Relaxed point defects in Mg14FeCrO16 (Pmmm)

Each is one defect in a periodic cell, named by the atoms that it adds and removes. Nearby atoms may have rearranged, and its site needn't be the most stable one. Unless it was free, the lattice is the bulk crystal's, which may come from another functional.

One O vacancy (Cr4Fe4Mg56O63), relaxed in r2SCAN+U:
127
Lattice="-4.1956 0 -8.5718 -8.3911 -8.4168 0 -20.9778 0 -8.5718" pbc="T T T"
O -25.17 -4.206 -15.152
Mg -29.361 -6.314 -15.02
O -27.27 -6.315 -14.988
Mg -27.253 -4.205 -15.03
Mg -25.172 -2.105 -15.013
O -23.071 -2.102 -14.993
Mg -23.077 -0.006 -15.031
O -20.974 -0.005 -15.044
O -31.45 -8.415 -12.859
O -27.281 -8.412 -12.859
Fe -25.173 -8.412 -12.858
Mg -27.257 -6.291 -12.857
O -25.173 -6.277 -12.858
Mg -23.089 -6.291 -12.858
O -20.986 -6.25 -12.859
O -27.2 -4.202 -12.856
Cr -25.172 -4.189 -12.858
O -23.143 -4.202 -12.859
Cr -20.981 -4.209 -12.859
O -20.972 -2.173 -12.86
Mg -23.099 -2.108 -12.859
Mg -18.851 -2.132 -12.859
Fe -20.968 -0.008 -12.859
O -25.171 -8.414 -10.663
O -27.269 -6.315 -10.725
Mg -25.171 -6.302 -10.696
O -23.077 -6.315 -10.727
Mg -20.986 -6.314 -10.696
O -18.892 -6.323 -10.714
Mg -16.784 -6.334 -10.659
Mg -23.093 -4.205 -10.685
Mg -18.871 -4.218 -10.69
Mg -14.692 -4.218 -10.688
O -23.074 -2.102 -10.727
Mg -20.977 -2.11 -10.707
O -18.878 -2.108 -10.734
Mg -16.781 -2.111 -10.722
O -14.684 -2.109 -10.729
Mg -12.588 -2.112 -10.7
O -20.974 -0.001 -10.676
Mg -18.874 -0.003 -10.694
Mg -14.688 -0.003 -10.69
O -12.59 -0.006 -10.671
Mg -10.488 -0.006 -10.684
O -25.176 -4.206 -10.563
O -20.978 -4.212 -10.639
O -16.78 -4.214 -10.631
Mg -27.262 -6.314 -8.576
O -25.169 -6.33 -8.564
Mg -23.075 -6.31 -8.572
O -20.982 -6.33 -8.58
Mg -18.889 -6.314 -8.567
O -16.786 -6.326 -8.566
Mg -14.685 -6.318 -8.572
O -12.583 -6.326 -8.578
O -23.075 -4.209 -8.572
Mg -20.978 -4.206 -8.59
O -18.873 -4.211 -8.582
Mg -16.783 -4.207 -8.57
O -14.684 -4.214 -8.572
Mg -12.586 -4.207 -8.573
O -10.496 -4.211 -8.561
Mg -8.39 -4.207 -8.554
Mg -23.075 -2.11 -8.572
O -20.975 -2.094 -8.59
Mg -18.878 -2.11 -8.579
O -16.78 -2.099 -8.574
Mg -14.685 -2.11 -8.572
O -12.589 -2.099 -8.569
Mg -10.491 -2.11 -8.565
O -8.393 -2.094 -8.554
Mg -20.976 -0.012 -8.584
O -18.876 -0.004 -8.579
Mg -16.78 -0.005 -8.574
O -14.684 -0.005 -8.572
Mg -12.589 -0.006 -8.57
O -10.493 -0.005 -8.564
Mg -8.393 -0.012 -8.56
O -6.293 -0.004 -8.572
O -20.98 -8.414 -6.481
Mg -12.585 -6.334 -6.484
Mg -18.895 -4.205 -6.461
O -16.782 -4.212 -6.514
Mg -14.678 -4.217 -6.456
O -12.589 -4.214 -6.513
Mg -10.499 -4.218 -6.453
O -8.391 -4.212 -6.505
Mg -14.681 -0.003 -6.454
Mg -10.495 -0.003 -6.45
O -8.394 -0.002 -6.467
Mg -6.289 -0.006 -6.455
O -4.193 -0.017 -6.505
Mg -20.979 -6.302 -6.448
O -18.882 -6.315 -6.418
Mg -16.79 -6.312 -6.448
O -14.695 -6.322 -6.432
O -10.477 -6.323 -6.43
Mg -16.781 -2.111 -6.443
O -14.685 -2.109 -6.415
Mg -12.588 -2.111 -6.421
O -10.491 -2.108 -6.41
Mg -8.392 -2.111 -6.437
O -6.295 -2.102 -6.416
O -18.87 -8.414 -4.285
O -14.701 -8.416 -4.284
Fe -12.587 -8.248 -4.286
Mg -14.71 -6.314 -4.286
Mg -10.464 -6.313 -4.285
O -8.383 -6.248 -4.284
Cr -12.588 -4.363 -4.286
O -14.599 -4.236 -4.287
O -10.579 -4.236 -4.285
Cr -8.388 -4.209 -4.284
O -8.397 -2.174 -4.284
O -12.587 -2.108 -4.286
Mg -10.519 -2.133 -4.285
Mg -6.27 -2.109 -4.285
O -4.195 -2.091 -4.286
Fe -8.401 -0.009 -4.284
O -6.298 -2.103 -2.15
O -10.478 -6.322 -2.14
Mg -8.383 -6.312 -2.124
O -8.391 -4.212 -2.058
Mg -6.278 -4.205 -2.111
Mg -4.197 -2.105 -2.13
O -4.198 -0.017 -2.066
Mg -2.102 -0.006 -2.116
